Relaxed crystal structures

ScTiCN (P4/mmm), relaxed in r2SCAN:
{"group": "P4/mmm", "cell": {"a": 3.103, "c": 4.467}, "sites": [["Sc", "1a", 0, 0, 0], ["N", "1c", 0.5, 0.5, 0], ["Ti", "1d", 0.5, 0.5, 0.5], ["C", "1b", 0, 0, 0.5]]}

BeScON (P3m1), relaxed in r2SCAN:
{"group": "P3m1", "cell": {"a": 3.057, "c": 4.75}, "sites": [["Sc", "1a", 0, 0, 0], ["N", "1b", "1/3", "2/3", 0.2759], ["Be", "1c", "2/3", "1/3", 0.4317], ["O", "1c", "2/3", "1/3", 0.7637]]}

ScBN2 (I-42d), relaxed in r2SCAN:
{"group": "I-42d", "cell": {"a": 4.783, "c": 6.003}, "sites": [["B", "4a", 0, 0, 0], ["Sc", "4b", 0, 0, 0.5], ["N", "8d", 0.1554, 0.25, 0.125]]}

BeScON (Pca21), relaxed in r2SCAN:
{"group": "Pca2_1", "cell": {"a": 4.73, "b": 7.094, "c": 4.498}, "sites": [["Be", "4a", 0.0819, 0.0957, 0], ["O", "4a", 0.104, 0.0712, 0.3616], ["N", "4a", 0.9855, 0.3432, 0.9442], ["Sc", "4a", -0.0177, 0.3486, 0.448]]}

Be2Sc2CO3 (P21), relaxed in r2SCAN:
{"group": "P2_1", "cell": {"a": 7.297, "b": 4.532, "c": 4.722, "beta": 90.71}, "sites": [["Be", "2a", 0.0968, 0, 0.075], ["Be", "2a", 0.0756, 0.5068, 0.4022], ["O", "2a", 0.0723, 0.3618, 0.1038], ["O", "2a", 0.0706, 0.8599, 0.3998], ["C", "2a", 0.3436, 0.9397, 0.9766], ["O", "2a", 0.3436, 0.4406, 0.5039], ["Sc", "2a", 0.351, 0.44, 0.9864], ["Sc", "2a", 0.3452, 0.9409, 0.5141]]}

Be2Sc3O2N3 (Cmc21), relaxed in r2SCAN:
{"group": "Cmc2_1", "cell": {"a": 18.775, "b": 4.653, "c": 4.496}, "sites": [["Be", "8b", 0.2135, 0.8312, 0], ["O", "8b", 0.2227, 0.8514, 0.3609], ["N", "8b", 0.1187, 0.739, 0.9442], ["Sc", "8b", 0.1173, 0.7369, 0.4462], ["Sc", "4a", 0, 0.7563, 0.9474], ["N", "4a", 0, 0.7551, 0.4439]]}

BeSc2SiN4 (P21), relaxed in r2SCAN:
{"group": "P2_1", "cell": {"a": 6.965, "b": 4.656, "c": 5.253, "beta": 90.89}, "sites": [["Be", "2a", 0.0944, 0, 0.0798], ["Si", "2a", 0.1015, 0.4899, 0.4065], ["N", "2a", 0.0828, 0.3615, 0.1071], ["N", "2a", 0.0759, 0.8603, 0.3961], ["N", "2a", 0.3519, 0.9341, 0.9447], ["N", "2a", 0.3399, 0.436, 0.5306], ["Sc", "2a", 0.3484, 0.4445, 0.9524], ["Sc", "2a", 0.3547, 0.9481, 0.5544]]}

BeScON (Pca21), relaxed in r2SCANh:
{"group": "Pca2_1", "cell": {"a": 4.717, "b": 7.089, "c": 4.489}, "sites": [["Be", "4a", 0.082, 0.0955, 0], ["O", "4a", 0.1037, 0.0712, 0.3617], ["N", "4a", 0.9862, 0.3433, 0.9442], ["Sc", "4a", 0.9831, 0.3485, 0.4477]]}
